Relaxed structures: Ta2PtAl3

In Ta2PtAl3, every Al atom was replaced by Cu or Ag. Each began in the structure of Ta2PtAl3, and the atoms and the lattice relaxed within its symmetry.

Ta2PtAl3 (R-3m), relaxed in HSEsol:
{"group": "R-3m", "cell": {"a": 5.117, "c": 12.034}, "sites": [["Al", "9d", 0, 0.5, 0.5], ["Pt", "3a", 0, 0, 0], ["Ta", "6c", 0, 0, 0.3794]]}

Ta2PtCu3 (R-3m), relaxed in PBEsol:
{"group": "R-3m", "cell": {"a": 4.849, "c": 12.325}, "sites": [["Cu", "9d", 0, 0.5, 0.5], ["Pt", "3a", 0, 0, 0], ["Ta", "6c", 0, 0, 0.3787]]}

Ta2PtCu3 (R-3m), relaxed in r2SCAN+SOC:
{"group": "R-3m", "cell": {"a": 4.875, "c": 12.351}, "sites": [["Cu", "9d", 0, 0.5, 0.5], ["Pt", "3a", 0, 0, 0], ["Ta", "6c", 0, 0, 0.3786]]}

Ta2PtCu3 (R-3m), relaxed in HSEsol:
{"group": "R-3m", "cell": {"a": 4.851, "c": 12.28}, "sites": [["Cu", "9d", 0, 0.5, 0.5], ["Pt", "3a", 0, 0, 0], ["Ta", "6c", 0, 0, 0.3804]]}

Ta2PtCu3 (R-3m), relaxed in HSE06:
{"group": "R-3m", "cell": {"a": 4.894, "c": 12.38}, "sites": [["Cu", "9d", 0, 0.5, 0.5], ["Pt", "3a", 0, 0, 0], ["Ta", "6c", 0, 0, 0.3805]]}

Ta2PtAg3 (R-3m), unstable to distortion according to a learned potential, relaxed in PBEsol:
{"group": "R-3m", "cell": {"a": 5.147, "c": 13.192}, "sites": [["Ag", "9d", 0, 0.5, 0.5], ["Pt", "3a", 0, 0, 0], ["Ta", "6c", 0, 0, 0.368]]}

Ta2PtAg3 (R-3m), unstable to distortion according to a learned potential, relaxed in r2SCAN+SOC:
{"group": "R-3m", "cell": {"a": 5.183, "c": 13.249}, "sites": [["Ag", "9d", 0, 0.5, 0.5], ["Pt", "3a", 0, 0, 0], ["Ta", "6c", 0, 0, 0.3708]]}

Ta2PtAg3 (R-3m), unstable to distortion according to a learned potential, relaxed in HSEsol:
{"group": "R-3m", "cell": {"a": 5.156, "c": 13.083}, "sites": [["Ag", "9d", 0, 0.5, 0.5], ["Pt", "3a", 0, 0, 0], ["Ta", "6c", 0, 0, 0.3696]]}

Ta2PtAg3 (R-3m), unstable to distortion according to a learned potential, relaxed in HSE06:
{"group": "R-3m", "cell": {"a": 5.205, "c": 13.199}, "sites": [["Ag", "9d", 0, 0.5, 0.5], ["Pt", "3a", 0, 0, 0], ["Ta", "6c", 0, 0, 0.3697]]}

Ta2PtCu3 (R-3m), held on the lattice of Ta2PtAl3, relaxed in r2SCAN:
{"group": "R-3m", "cell": {"a": 5.148, "c": 12.109}, "sites": [["Cu", "9d", 0, 0.5, 0.5], ["Pt", "3a", 0, 0, 0], ["Ta", "6c", 0, 0, 0.3755]]}

Ta2PtCu3 (R-3m), held on the lattice of Ta2PtAl3, relaxed in PBEsol:
{"group": "R-3m", "cell": {"a": 5.13, "c": 12.085}, "sites": [["Cu", "9d", 0, 0.5, 0.5], ["Pt", "3a", 0, 0, 0], ["Ta", "6c", 0, 0, 0.3775]]}

Ta2PtCu3 (R-3m), held on the lattice of Ta2PtAl3, relaxed in r2SCAN+SOC:
{"group": "R-3m", "cell": {"a": 5.142, "c": 12.11}, "sites": [["Cu", "9d", 0, 0.5, 0.5], ["Pt", "3a", 0, 0, 0], ["Ta", "6c", 0, 0, 0.3758]]}

Ta2PtCu3 (R-3m), held on the lattice of Ta2PtAl3, relaxed in HSEsol:
{"group": "R-3m", "cell": {"a": 5.116, "c": 12.037}, "sites": [["Cu", "9d", 0, 0.5, 0.5], ["Pt", "3a", 0, 0, 0], ["Ta", "6c", 0, 0, 0.3717]]}

Ta2PtCu3 (R-3m), held on the lattice of Ta2PtAl3, relaxed in HSE06:
{"group": "R-3m", "cell": {"a": 5.147, "c": 12.096}, "sites": [["Cu", "9d", 0, 0.5, 0.5], ["Pt", "3a", 0, 0, 0], ["Ta", "6c", 0, 0, 0.372]]}
